Relaxed surfaces of TaAuCu2Te4 (P-42m)

Miller indices refer to the conventional cell with roughly a = 6.0 Å, c = 6.3 Å. A slab's termination, or an adsorbate's site, needn't be the most stable one. Unless it was free, the lattice is the bulk crystal's, which may come from another functional.

A (001) slab (6 Au, 12 Cu, 6 Ta and 24 Te atoms), relaxed in r2SCAN+rVV10:
48
Lattice="8.4138 0 0 0 8.4138 0 0 0 33.1994" pbc="T T F"
Au 0 0 7.787
Te 4.207 2.099 8.939
Te 4.207 6.315 8.939
Te 0 2.301 9.045
Te 0 6.113 9.045
Ta 0 0 10.541
Cu 2.143 2.099 10.482
Cu 6.271 2.099 10.482
Ta 4.207 4.207 10.496
Cu 2.143 6.315 10.482
Cu 6.271 6.315 10.482
Te 2.236 0 11.975
Te 6.177 0 11.975
Te 1.968 4.207 11.977
Te 6.445 4.207 11.977
Au 0 0 13.54
Au 4.207 4.207 13.544
Te 4.207 1.981 15.118
Te 0 2.224 15.124
Te 0 6.19 15.124
Te 4.207 6.433 15.118
Ta 0 0 16.604
Cu 2.105 2.102 16.6
Cu 6.308 2.102 16.6
Ta 4.207 4.207 16.596
Cu 2.105 6.312 16.6
Cu 6.308 6.312 16.6
Te 2.226 0 18.081
Te 6.188 0 18.081
Te 1.983 4.207 18.076
Te 6.43 4.207 18.076
Au 0 0 19.655
Au 4.207 4.207 19.66
Te 4.207 1.971 21.224
Te 0 2.239 21.222
Te 0 6.175 21.222
Te 4.207 6.443 21.224
Ta 0 0 22.703
Cu 2.108 2.064 22.717
Cu 6.306 2.064 22.717
Ta 4.207 4.207 22.659
Cu 2.108 6.35 22.717
Cu 6.306 6.35 22.717
Te 1.906 4.207 24.154
Te 6.508 4.207 24.154
Te 2.108 0 24.261
Te 6.306 0 24.261
Au 4.207 4.207 25.412

A (001) slab (3 Au, 6 Cu, 3 Ta and 12 Te atoms), relaxed in r2SCAN+rVV10 with the first 11 atoms held:
24
Lattice="5.9494 0 0 0 5.9494 0 0 0 31.6282" pbc="T T F"
Au 0 0 11.979
Te 4.374 1.575 13.55
Te 1.575 4.374 13.55
Ta 0 0 15.028
Cu 2.975 0 15.028
Cu 0 2.975 15.028
Te 1.575 1.575 16.507
Te 4.374 4.374 16.507
Au 0 0 18.078
Te 4.374 1.575 19.65
Te 1.575 4.374 19.65
Te 4.467 1.483 7.423
Te 1.483 4.467 7.423
Cu 2.975 0 8.924
Cu 0 2.975 8.924
Ta 0 0 8.984
Te 1.596 1.596 10.434
Te 4.354 4.354 10.434
Ta 0 0 21.107
Cu 2.975 0 21.137
Cu 0 2.975 21.137
Te 1.632 1.632 22.611
Te 4.317 4.317 22.611
Au 0 0 23.886

A (100) slab (6 Au, 12 Cu, 6 Ta and 24 Te atoms), relaxed in r2SCAN+rVV10:
48
Lattice="8.5208 0 0 0.2127 8.5181 0 0 0 32.7483" pbc="T T F"
Cu 0 0 7.832
Te 4.424 2.16 8.797
Te 4.31 6.358 8.797
Te 8.461 2.218 8.88
Te 0.273 6.3 8.88
Au 2.231 2.1 10.406
Cu 6.394 2.115 10.437
Ta 4.367 4.259 10.393
Cu 2.34 6.403 10.437
Au 6.502 6.418 10.406
Ta 0 0 10.475
Te 6.355 0.091 12.017
Te 6.53 4.176 11.987
Te 2.203 4.343 11.987
Te 2.379 8.428 12.017
Cu 0 0 13.406
Cu 4.367 4.259 13.38
Te 4.406 2.104 14.793
Te 8.476 2.16 14.804
Te 0.257 6.358 14.804
Te 4.327 6.414 14.793
Ta 0 0 16.379
Au 2.185 2.128 16.374
Cu 6.438 2.124 16.374
Ta 4.367 4.259 16.369
Cu 2.295 6.394 16.374
Au 6.549 6.39 16.374
Te 6.525 4.161 17.944
Te 2.208 4.357 17.944
Te 6.367 0.093 17.955
Te 2.366 8.425 17.955
Cu 4.367 4.259 19.342
Cu 0 0 19.368
Te 4.403 2.091 20.731
Te 4.33 6.427 20.731
Te 8.491 2.165 20.761
Te 0.242 6.353 20.761
Au 2.212 2.081 22.342
Cu 6.428 2.08 22.311
Ta 4.367 4.259 22.273
Cu 2.306 6.438 22.311
Au 6.522 6.437 22.342
Ta 0 0 22.355
Te 6.582 4.144 23.868
Te 2.151 4.375 23.868
Te 6.424 0.11 23.951
Te 2.309 8.409 23.951
Cu 4.367 4.259 24.916

A (102) slab (4 Au, 8 Cu, 4 Ta and 16 Te atoms), relaxed in r2SCAN+rVV10 with the first 16 atoms held:
32
Lattice="5.9494 0 0 0 13.3712 0 0 0 27.7906" pbc="T T F"
Te 1.575 10.133 11.519
Te 4.374 3.489 11.601
Ta 0 5.565 12.198
Cu 2.975 5.565 12.198
Au 0 12.251 12.198
Te 4.374 7.641 12.796
Te 1.575 0.998 12.878
Cu 0 2.918 13.555
Te 1.575 4.838 14.233
Te 4.374 11.566 14.315
Ta 0 0.271 14.912
Cu 2.975 0.271 14.912
Au 0 6.957 14.912
Te 4.374 2.347 15.51
Te 1.575 9.075 15.592
Cu 0 10.995 16.27
Te 1.503 11.459 7.412
Cu 0.111 13.224 8.42
Te 4.447 8.823 8.801
Cu 2.965 10.844 9.463
Ta 5.917 10.848 9.516
Te 1.487 6.166 10.142
Te 4.289 12.985 10.132
Cu 0.003 8.186 10.814
Te 1.658 12.835 16.975
Te 4.407 6.26 17.065
Au 0.024 1.475 17.4
Ta 0.009 8.295 17.605
Cu 2.991 8.338 17.634
Te 4.349 10.462 18.233
Te 1.614 7.429 19.61
Au 0.149 9.571 20.008

A (111) slab (3 Au, 6 Cu, 3 Ta and 12 Te atoms), relaxed in r2SCAN+rVV10 with the first 8 atoms held:
24
Lattice="8.4138 0 0 4.2069 7.4098 0 0 0 23.5578" pbc="T T F"
Au 4.207 0.122 10.913
Cu 6.31 3.827 10.913
Cu 10.517 3.827 10.913
Te 4.207 5.115 11.651
Te 1.979 1.416 11.805
Te 6.434 1.416 11.805
Te 8.414 4.974 11.855
Ta 4.207 2.633 12.645
Te 4.207 7.297 6.982
Au 8.414 2.324 7.924
Cu 6.256 6.236 7.886
Cu 10.572 6.236 7.886
Te 4.207 0.1 8.16
Te 2.234 3.764 8.349
Te 6.18 3.764 8.349
Ta 8.414 5.008 9.174
Cu 2.088 1.437 14.382
Cu 6.326 1.437 14.382
Au 4.207 5.165 14.369
Te 4.207 2.591 15.314
Te 8.414 2.729 15.275
Te 6.441 6.446 15.375
Te 10.387 6.446 15.375
Ta 8.414 0.232 15.938
